Relaxed surfaces of La7Bi3N2 (I4/mmm)

Miller indices refer to the conventional cell with roughly a = 5.1 Å, c = 27.1 Å. A slab's termination, or an adsorbate's site, needn't be the most stable one. Unless it was free, the lattice is the bulk crystal's, which may come from another functional.

A (001) slab with H added as an adsorbate (3 Bi, 1 H, 7 La and 2 N atoms), relaxed in RPBE with the first 7 atoms held:
13
Lattice="5.1329 0 0 0 5.1329 0 0 0 25.9982" pbc="T T F"
La 0 0 6.657
Bi 2.566 2.566 6.729
N 0 0 8.958
La 2.566 0 9.291
La 0 2.566 9.291
La 0 0 11.749
Bi 2.566 2.566 11.749
La 2.567 0 14.202
La 0.001 2.566 14.246
N 0.001 0 14.55
H 0.002 2.566 16.635
Bi 2.568 2.566 16.766
La 0.001 0 16.852

A (001) slab with H added as an adsorbate (3 Bi, 1 H, 7 La and 2 N atoms), relaxed in RPBE with the first 7 atoms held:
13
Lattice="5.1329 0 0 0 5.1329 0 0 0 25.9982" pbc="T T F"
La 0 0 6.657
Bi 2.566 2.566 6.729
N 0 0 8.958
La 2.566 0 9.291
La 0 2.566 9.291
La 0 0 11.749
Bi 2.566 2.566 11.749
La 0.004 2.565 14.284
La 2.58 5.132 14.29
N 0 5.132 14.551
Bi 2.596 2.565 16.629
La 0.115 5.132 17.092
H 3.573 5.132 18.455

A (001) slab with OH added as an adsorbate (3 Bi, 1 H, 7 La, 2 N and 1 O atoms), relaxed in RPBE with the first 7 atoms held:
14
Lattice="5.1329 0 0 0 5.1329 0 0 0 25.9982" pbc="T T F"
La 0 0 6.657
Bi 2.566 2.566 6.729
N 0 0 8.958
La 2.566 0 9.291
La 0 2.566 9.291
La 0 0 11.749
Bi 2.566 2.566 11.749
La 2.566 0 14.303
La 0 2.566 14.303
N 5.132 0 14.461
Bi 2.566 2.566 16.692
La 0.001 5.13 17.255
O 5.123 0.036 19.368
H 5.111 0.08 20.334

A (001) slab (3 Bi, 7 La and 2 N atoms), relaxed in RPBE with the first 7 atoms held:
12
Lattice="5.1329 0 0 0 5.1329 0 0 0 25.9982" pbc="T T F"
La 0 0 6.657
Bi 2.566 2.566 6.729
N 0 0 8.958
La 2.566 0 9.291
La 0 2.566 9.291
La 0 0 11.749
Bi 2.566 2.566 11.749
La 0 2.567 14.2
La 2.566 5.132 14.2
N 5.132 5.132 14.523
La 0.001 0.002 16.83
Bi 2.566 2.567 16.762

A (001) slab (3 Bi, 7 La and 2 N atoms), relaxed in r2SCAN+rVV10:
12
Lattice="5.0454 0 0 0 5.0454 0 0 0 25.932" pbc="T T F"
La 0 0 7.903
Bi 2.523 2.523 8.03
N 0 0 10.189
La 2.523 0 10.56
La 0 2.523 10.56
La 0 0 12.966
Bi 2.523 2.523 12.966
La 2.523 0 15.372
La 0 2.523 15.372
N 0 0 15.743
Bi 2.523 2.523 17.902
La 0 0 18.029

A (100) slab (15 Bi, 35 La and 10 N atoms), relaxed in r2SCAN+rVV10:
60
Lattice="5.0454 0 0 0 26.9279 0 0 0 25.7307" pbc="T T F"
La 2.523 2.519 7.597
La 2.523 24.409 7.597
La 0 0 7.797
La 2.523 10.901 7.84
La 2.523 16.027 7.84
N 0 2.832 7.889
Bi 0 13.464 7.932
N 0 24.096 7.889
La 0 5.166 8.127
Bi 0 8.587 8.071
Bi 0 18.341 8.071
La 0 21.762 8.127
Bi 2.523 0 10.178
N 2.523 10.82 10.17
N 2.523 16.108 10.17
La 0 2.32 10.342
La 0 24.608 10.342
Bi 2.523 4.817 10.394
La 2.523 8.245 10.42
La 2.523 13.464 10.445
La 2.523 18.683 10.42
Bi 2.523 22.111 10.394
La 0 11.018 10.463
La 0 15.909 10.463
La 0 0 12.865
La 2.523 2.323 12.865
N 0 2.637 12.865
La 0 5.068 12.865
Bi 0 8.505 12.865
La 2.523 11.016 12.865
Bi 0 13.464 12.865
La 2.523 15.912 12.865
Bi 0 18.423 12.865
La 0 21.86 12.865
N 0 24.291 12.865
La 2.523 24.605 12.865
Bi 2.523 4.817 15.337
La 2.523 8.245 15.311
La 0 11.018 15.267
La 2.523 13.464 15.285
La 0 15.909 15.267
La 2.523 18.683 15.311
Bi 2.523 22.111 15.337
La 0 2.32 15.389
La 0 24.608 15.389
Bi 2.523 0 15.553
N 2.523 10.82 15.561
N 2.523 16.108 15.561
La 0 5.166 17.604
La 0 21.762 17.604
Bi 0 8.587 17.66
Bi 0 18.341 17.66
N 0 2.832 17.842
Bi 0 13.464 17.798
N 0 24.096 17.842
La 0 0 17.934
La 2.523 10.901 17.891
La 2.523 16.027 17.891
La 2.523 2.519 18.134
La 2.523 24.409 18.134

A (112) slab (18 Bi, 42 La and 12 N atoms), relaxed in r2SCAN+rVV10:
72
Lattice="7.1352 0 0 0 27.8572 0 0 0 25.9858" pbc="T T F"
La 0 0.662 7.47
Bi 3.568 27.738 7.997
N 0 2.483 8.645
La 1.849 11.018 8.89
La 5.287 11.018 8.89
La 1.844 24.933 8.949
La 5.291 24.933 8.949
N 0 16.769 9.11
La 0 4.766 9.198
Bi 3.568 18.678 9.176
Bi 3.568 4.674 9.355
La 0 18.934 9.367
La 1.872 15.759 9.783
La 5.263 15.759 9.783
Bi 0 8.252 9.897
Bi 0 22.283 10.12
La 3.568 7.837 10.159
La 3.568 21.838 10.226
La 1.842 1.884 10.26
La 5.294 1.884 10.26
N 3.568 10.467 10.37
N 3.568 24.483 10.553
Bi 0 13.058 11.036
Bi 0 26.949 11.161
La 3.568 12.952 11.395
La 3.568 26.921 11.513
N 3.568 15.64 11.774
N 3.568 1.678 12.06
La 1.749 10.265 12.257
La 5.386 10.265 12.257
Bi 0 3.774 12.516
Bi 0 17.69 12.513
La 3.568 17.935 12.477
La 1.761 24.198 12.488
La 5.374 24.198 12.488
La 3.568 4.031 12.758
La 0 7.156 13.228
Bi 3.568 7.413 13.47
La 1.806 14.847 13.498
La 5.329 14.847 13.498
La 0 21.11 13.508
Bi 3.568 21.355 13.473
La 1.818 0.922 13.729
La 5.317 0.922 13.729
N 0 9.51 13.926
N 0 23.404 14.212
La 0 12.123 14.472
La 0 26.093 14.591
Bi 3.568 12.096 14.825
Bi 3.568 25.986 14.95
N 0 14.562 15.433
N 0 0.72 15.616
La 1.726 9.304 15.726
La 5.409 9.304 15.726
La 0 3.35 15.826
La 0 17.207 15.759
Bi 3.568 16.762 15.866
Bi 3.568 2.935 16.089
La 1.695 23.286 16.203
La 5.44 23.286 16.203
Bi 0 6.513 16.631
La 3.568 20.11 16.619
La 3.568 6.422 16.788
Bi 0 20.366 16.81
N 3.568 22.275 16.875
La 1.724 14.112 17.037
La 5.412 14.112 17.037
La 1.719 0.169 17.096
La 5.416 0.169 17.096
N 3.568 8.704 17.341
Bi 0 11.307 17.989
La 3.568 10.525 18.516

A (314) slab (21 Bi, 49 La and 14 N atoms), relaxed in r2SCAN+rVV10:
84
Lattice="13.9286 0 0 1.8276 15.8498 0 0 0 26.7979" pbc="T T F"
La 1.474 10.541 8.44
La 3.585 13.327 8.448
N 4.747 15.197 8.402
La 2.985 5.199 8.584
Bi 5.476 7.433 8.566
La 11.864 8.735 8.798
Bi 13.835 3.363 8.851
La 6.857 15.411 8.876
La 11.12 1.124 9.044
Bi 10.171 15.139 9.344
La 8.587 7.124 9.514
N 3.453 10.991 9.456
N 10.997 6.908 9.685
La 1.772 0.775 9.885
Bi 4.677 2.678 10.026
La 5.706 10.501 10.05
La 2.843 8.482 10.329
La 11.96 12.489 10.279
Bi 14.839 14.398 10.281
La 11.077 4.495 10.391
La 13.891 6.475 10.373
N 2.497 6.001 10.641
Bi 9.24 10.215 10.666
La 7.998 2.333 10.837
N 10.56 2.025 11.101
Bi 5.582 13.729 11.541
La 4.973 5.862 11.613
Bi 13.855 9.747 11.584
La 1.878 3.826 11.745
La 2.761 11.728 11.763
La 12.998 1.732 12.003
La 11.219 7.596 12.117
La 8.935 13.425 12.162
La 12.077 15.538 12.207
Bi 8.27 5.481 12.315
N 1.689 1.344 12.383
N 11.406 13.084 12.496
La 4.008 1.081 13.016
La 1.885 7.032 13.147
Bi 4.759 9.114 13.055
La 2.754 14.923 13.215
Bi 13.015 4.924 13.399
La 13.929 12.848 13.399
La 11.174 10.774 13.583
Bi 7.342 0.733 13.743
La 10.216 2.816 13.651
La 8.093 8.766 13.782
N 2.522 12.613 14.302
N 10.412 8.503 14.415
Bi 3.831 4.366 14.483
La 1.851 10.159 14.591
La 4.994 12.272 14.636
La 0.882 2.251 14.68
La 13.032 8.115 14.795
La 11.168 13.969 15.035
La 10.223 6.022 15.053
Bi 12.175 0.1 15.214
La 7.128 3.985 15.185
Bi 8.347 11.968 15.256
N 1.541 7.822 15.697
La 4.103 7.514 15.961
Bi 4.688 15.482 16.132
N 9.604 3.846 16.157
La 12.139 3.372 16.425
La 1.024 5.353 16.407
La 9.258 1.365 16.469
Bi 13.018 11.299 16.517
La 1.969 13.208 16.519
La 8.223 15.196 16.748
Bi 7.424 7.169 16.772
La 10.329 9.072 16.913
N 1.104 2.94 17.113
La 3.514 2.723 17.284
N 10.476 14.706 17.342
Bi 3.758 10.558 17.454
La 14.909 8.723 17.753
Bi 12.195 6.484 17.947
La 7.071 10.286 17.922
La 0.237 1.112 18
Bi 6.625 2.414 18.232
La 9.116 4.648 18.214
N 9.181 10.5 18.396
La 10.344 12.37 18.35
La 12.454 15.155 18.358

A (101) slab (9 Bi, 21 La and 6 N atoms), relaxed in r2SCAN+rVV10 with the first 14 atoms held:
36
Lattice="5.0454 0 0 -2.5227 13.6982 0 0 0 29.887" pbc="T T F"
La 0 4.129 12.149
Bi 0 7.492 12.779
La 2.523 9.928 13.236
Bi 0 12.305 13.681
La 0 0.982 14.126
Bi 2.523 3.419 14.582
La 2.523 6.782 15.213
N 2.523 9.151 15.656
La 0 9.464 15.715
La 2.523 11.84 16.16
La 2.523 0.518 16.606
N 0 0.831 16.664
La 0 3.2 17.108
Bi 0 6.563 17.738
Bi 0 8.47 8.076
La 2.523 10.681 8.21
Bi 0 13.227 8.841
La 0 2.027 9.13
Bi 2.523 4.219 9.827
La 2.523 7.563 10.165
N 2.523 10.213 10.504
La 0 10.319 10.83
La 2.523 12.747 11.283
N 0 1.665 11.432
La 2.523 1.448 11.767
La 2.523 9.043 18.196
Bi 0 11.335 18.769
La 2.523 13.657 19.043
Bi 2.523 2.463 19.453
La 2.523 5.912 20.013
N 2.523 8.203 20.563
La 0 8.339 20.937
La 2.523 10.863 21.108
N 0 0.145 21.536
La 0 2.383 21.739
La 0 13.404 21.763

A (114) slab (12 Bi, 28 La and 8 N atoms), relaxed in r2SCAN+rVV10:
48
Lattice="7.1352 0 0 3.5676 15.2378 0 0 0 28.8392" pbc="T T F"
N 7.135 2.552 8.472
La 1.847 1.405 8.962
La 5.288 1.405 8.962
Bi 3.568 4.311 9.024
La 7.135 4.592 9.233
Bi 3.568 13.613 9.507
La 7.135 13.6 9.654
La 5.22 10.535 10.042
La 9.05 10.535 10.042
La 3.568 7.212 10.675
Bi 7.135 7.662 10.67
N 3.568 0.639 10.788
N 3.568 9.54 11.6
Bi 7.135 2.562 12.008
La 3.568 2.786 12.082
La 5.372 14.828 12.359
La 8.899 14.828 12.359
La 3.568 11.995 12.638
Bi 7.135 11.862 12.727
La 5.336 8.975 13.361
La 8.934 8.975 13.361
La 7.135 5.688 13.632
Bi 3.568 5.889 13.746
N 3.568 14.3 14.073
N 7.135 7.823 14.767
Bi 3.568 0.996 15.094
La 7.135 1.197 15.208
La 5.367 13.147 15.479
La 8.904 13.147 15.479
Bi 3.568 10.26 16.112
La 7.135 10.128 16.201
La 1.804 7.294 16.48
La 5.331 7.294 16.48
La 3.568 4.099 16.757
Bi 7.135 4.323 16.831
N 7.135 12.583 17.239
N 3.568 6.246 18.051
Bi 3.568 14.461 18.169
La 7.135 14.911 18.164
La 5.483 11.588 18.797
La 8.788 11.588 18.797
La 3.568 8.523 19.185
Bi 7.135 8.51 19.332
La 7.135 2.293 19.606
Bi 3.568 2.574 19.816
La 1.847 5.48 19.877
La 5.288 5.48 19.877
N 7.135 4.333 20.367

A (118) slab (15 Bi, 35 La and 10 N atoms), relaxed in r2SCAN+rVV10:
60
Lattice="7.1352 0 0 3.5676 19.6194 0 0 0 28.0226" pbc="T T F"
La 7.135 14.848 8.075
Bi 3.568 15.128 8.093
La 5.46 18.098 8.424
La 8.81 18.098 8.424
Bi 3.568 1.53 8.995
La 7.135 1.503 9.07
N 3.568 5.796 9.292
La 1.702 4.589 9.38
La 5.433 4.589 9.38
N 7.135 16.62 9.58
Bi 7.135 7.326 10.389
La 3.568 12.456 10.357
Bi 7.135 12.545 10.496
La 3.568 7.416 10.758
N 7.135 3.299 10.905
La 5.351 15.583 11.085
La 8.92 15.583 11.085
Bi 3.568 18.53 11.437
La 7.135 18.57 11.425
N 3.568 13.987 12.033
La 1.767 1.823 12.073
La 5.368 1.823 12.073
Bi 3.568 4.71 12.737
La 7.135 9.785 12.686
La 7.135 4.946 12.779
Bi 3.568 10.02 12.922
N 3.568 0.727 13.495
La 5.368 12.945 13.548
La 8.902 12.945 13.548
La 3.568 15.884 14.011
Bi 7.135 15.884 14.011
N 7.135 11.422 14.528
La 5.368 18.824 14.475
La 8.902 18.824 14.475
Bi 7.135 2.129 15.101
La 3.568 7.203 15.243
La 3.568 2.365 15.337
Bi 7.135 7.44 15.285
La 5.334 10.327 15.949
La 8.936 10.327 15.949
N 3.568 17.782 15.989
Bi 3.568 13.239 16.586
La 7.135 13.198 16.597
La 5.351 16.186 16.937
La 8.92 16.186 16.937
N 3.568 8.85 17.117
La 7.135 4.733 17.264
Bi 7.135 19.224 17.526
Bi 3.568 4.824 17.634
La 3.568 19.313 17.666
N 7.135 15.149 18.442
La 1.865 7.561 18.643
La 5.27 7.561 18.643
N 7.135 6.353 18.731
La 3.568 10.646 18.953
Bi 7.135 10.619 19.028
La 5.46 13.671 19.599
La 8.81 13.671 19.599
Bi 3.568 16.641 19.929
La 7.135 16.921 19.948

A (101) slab (18 Bi, 42 La and 12 N atoms), relaxed in r2SCAN+rVV10:
72
Lattice="10.0907 0 0 -2.5227 13.6982 0 0 0 30.5172" pbc="T T F"
Bi -0.005 13.362 8.029
La 0.129 2.179 8.326
La 4.913 2.183 8.326
Bi 7.566 4.209 8.968
Bi 2.522 4.308 9.078
La -0.034 10.244 9.545
La 5.08 10.21 9.542
La 7.563 7.506 9.702
La 2.528 7.601 9.683
N 7.541 9.882 9.893
N 2.56 9.954 9.908
La 2.523 12.622 10.186
La 7.566 12.635 10.214
N 0.002 1.634 10.525
N 5.04 1.638 10.525
La 7.568 1.411 10.847
La 2.521 1.445 10.971
La -0.032 4.148 11.438
La 5.077 4.153 11.437
Bi 0.004 7.498 11.979
Bi 5.042 7.506 11.993
La 2.514 9.892 12.407
La 7.576 9.887 12.401
Bi 0 12.194 12.645
Bi 5.047 12.196 12.653
La -0.01 0.9 13.156
La 5.056 0.896 13.153
Bi 2.522 3.432 13.721
Bi 7.567 3.395 13.695
La 2.514 6.787 14.393
La 7.577 6.779 14.395
N 2.524 9.197 14.837
N 7.567 9.198 14.827
La -0.002 9.509 14.946
La 5.047 9.487 14.962
La 2.523 11.84 15.259
La 7.568 11.84 15.259
La 2.521 0.495 15.555
La 7.57 0.473 15.571
N 0.001 0.783 15.69
N 5.044 0.785 15.68
La -0.009 3.202 16.122
La 5.054 3.195 16.124
Bi 5.046 6.549 16.796
Bi 0.001 6.587 16.822
La 2.512 9.086 17.365
La 7.578 9.082 17.361
Bi -0.001 11.484 17.865
Bi 5.046 11.486 17.872
La -0.008 0.094 18.117
La 5.054 0.089 18.111
Bi 2.526 2.476 18.524
Bi 7.565 2.484 18.538
La 2.491 5.829 19.08
La 7.6 5.834 19.079
La 5.047 8.537 19.546
La 0 8.57 19.67
N 2.528 8.344 19.992
N 7.566 8.347 19.992
La 7.57 11.045 20.304
La 2.523 11.058 20.331
N 5.009 0.027 20.609
N 0.027 0.099 20.624
La 5.04 2.381 20.834
La 0.005 2.475 20.815
La 5.08 13.436 20.972
La -0.034 13.47 20.975
Bi 5.047 5.673 21.439
Bi 0.002 5.772 21.549
La 2.655 7.798 22.191
La 7.439 7.803 22.192
Bi 5.051 10.318 22.488

A (316) slab (21 Bi, 49 La and 14 N atoms), relaxed in r2SCAN+rVV10:
84
Lattice="15.6498 0 0 6.5063 14.5679 0 0 0 25.8336" pbc="T T F"
La 7.966 11.104 8.085
La 16.196 9.008 8.228
La 20.168 10.618 8.279
La 13.046 2.016 8.432
Bi 9.883 1.133 8.515
Bi 16.395 3.248 8.511
La 4.311 4.159 8.526
N 9.046 12.98 8.477
La 12.508 8.451 8.643
Bi 7.391 5.564 8.819
N 14.624 7.588 9.015
N 6.283 9.708 9.3
La 11.061 12.671 9.273
La 17.176 12.728 9.628
La 1.585 0.13 9.69
La 13.951 5.231 9.748
Bi 14.046 11.218 9.727
La 10.219 4.16 9.838
Bi 20.503 13.593 9.915
La 17.234 6.308 9.982
La 4.975 7.496 9.967
Bi 4.929 1.314 10.141
La 8.433 8.388 10.337
N 12.67 3.115 10.423
N 3.888 5.21 10.49
La 7.972 0.106 11.11
Bi 18.085 9.49 11.167
Bi 11.407 7.114 11.394
La 11.539 1.062 11.54
La 14.815 2.114 11.55
La 2.48 3.284 11.504
La 14.853 8.242 11.463
La 5.805 10.572 11.591
La 6.081 4.317 11.701
Bi 9.027 11.626 11.764
N 16.633 13.484 11.772
N 1.487 1.003 12.178
Bi 9.016 3.007 12.792
La 12.079 10.351 12.783
La 15.637 11.372 12.783
La 12.336 4.078 12.948
Bi 15.65 5.242 12.917
La 3.314 6.406 12.885
La 18.903 12.526 12.917
Bi 6.634 7.477 13.041
La 3.571 0.133 13.051
La 6.519 13.68 13.051
N 14.163 9.481 13.655
La 9.569 6.167 14.132
N 5.523 11.568 14.061
Bi 13.129 13.426 14.069
La 16.351 14.48 14.243
La 13.169 7.2 14.33
La 16.484 8.37 14.284
La 19.76 9.422 14.293
La 16.446 2.242 14.37
Bi 4.242 3.37 14.44
Bi 13.215 0.995 14.667
La 7.678 10.378 14.723
N 11.762 5.274 15.343
N 18.629 7.369 15.41
La 7.217 2.097 15.497
Bi 10.721 9.17 15.692
La 10.675 2.988 15.867
La 14.065 4.176 15.852
Bi 17.303 11.46 15.919
La 5.431 6.324 15.996
La 17.348 5.253 16.085
La 14.064 10.354 16.144
Bi 8.11 13.835 16.107
La 20.63 12.324 16.206
N 9.366 0.776 16.534
La 11.095 12.381 16.561
N 16.676 2.897 16.819
Bi 8.259 4.92 17.015
La 3.142 2.033 17.19
La 11.339 6.325 17.307
Bi 14.905 7.236 17.323
Bi 5.767 9.351 17.319
La 18.253 8.468 17.401
N 13.11 12.072 17.356
La 15.103 1.476 17.605
La 17.638 14.434 17.555
La 14.19 13.948 17.749

A (325) slab (24 Bi, 56 La and 16 N atoms), relaxed in r2SCAN+rVV10 with the first 38 atoms held:
96
Lattice="13.9286 0 0 0.9138 18.1683 0 0 0 27.2751" pbc="T T F"
La 9.307 0.232 11.398
La 7.127 12.952 11.389
Bi 2.905 1.956 11.883
La 0.966 14.663 11.937
N 0.817 5.563 12.017
Bi 12.101 9.199 12.006
N 9.456 12.835 11.995
La 9.307 3.735 12.075
Bi 7.368 16.443 12.129
La 3.147 5.446 12.623
La 0.966 18.166 12.614
La 6.213 1.789 12.744
La 12.101 12.702 12.683
La 9.307 7.238 12.753
Bi 2.905 8.961 13.237
N 8.542 1.672 13.35
La 13.981 3.5 13.291
La 9.307 10.741 13.43
N 0.817 12.569 13.371
Bi 12.101 16.205 13.36
Bi 6.454 5.28 13.484
La 11.187 1.539 14.038
La 13.981 7.003 13.968
La 3.147 12.452 13.977
La 6.213 8.795 14.098
La 9.307 14.243 14.107
La 13.981 10.506 14.646
Bi 2.905 15.967 14.592
N 13.832 1.406 14.726
Bi 11.187 5.042 14.715
N 8.542 8.677 14.704
Bi 6.454 12.285 14.838
La 9.307 17.746 14.784
La 2.233 1.289 15.332
La 13.981 14.008 15.323
La 11.187 8.544 15.392
La 8.393 3.081 15.461
La 6.213 15.8 15.452
La 10.123 0.529 7.976
Bi 4.599 17.389 8.029
N 1.878 2.666 8.571
La 2.127 15.199 8.638
La 4.044 2.609 8.775
La 10.166 4.495 8.764
La 0.86 0.685 8.94
La 7.706 17.294 8.985
N 10.137 17.128 9.175
Bi 12.961 13.521 9.333
Bi 7.472 2.467 9.394
Bi 3.81 6.102 9.351
La 10.202 7.854 9.378
La 0.906 4.334 9.65
N 1.948 9.563 9.929
La 4.102 9.526 10.118
La 10.257 11.501 10.104
La 12.967 16.892 10.108
La 6.988 5.932 10.252
La 0.931 7.631 10.312
N 1.636 16.628 10.37
N 9.603 5.874 10.533
La 10.141 14.958 10.515
Bi 12.084 2.216 10.552
Bi 7.48 9.425 10.746
Bi 3.797 13.135 10.661
La 0.922 11.255 11.034
La 4.039 16.702 11.351
La 12.071 5.679 11.524
Bi 1.994 4.814 16.033
Bi 5.582 1.143 16.105
La 8.392 6.667 16.188
Bi 11.296 12.123 16.164
La 13.957 17.516 16.205
N 13.71 8.394 16.284
N 8.621 15.715 16.365
La 2.324 8.336 16.472
La 13.097 2.791 16.706
La 8.613 10.159 16.695
La 11.178 15.656 16.653
La 5.458 4.668 16.756
N 7.722 4.542 17.366
La 13.084 6.292 17.36
Bi 1.863 11.785 17.403
Bi 10.217 0.972 17.484
Bi 5.554 8.171 17.498
N 14.027 15.336 17.527
La 2.524 15.185 17.741
La 5.25 11.68 17.797
La 8.46 13.481 17.777
La 12.99 9.814 18.022
La 8.161 17.159 18.116
N 7.415 11.29 18.607
La 9.386 4.258 18.718
Bi 5.66 14.965 18.696
Bi 10.321 7.784 18.765
La 13.121 13.792 18.752
La 7.586 9.463 19.754
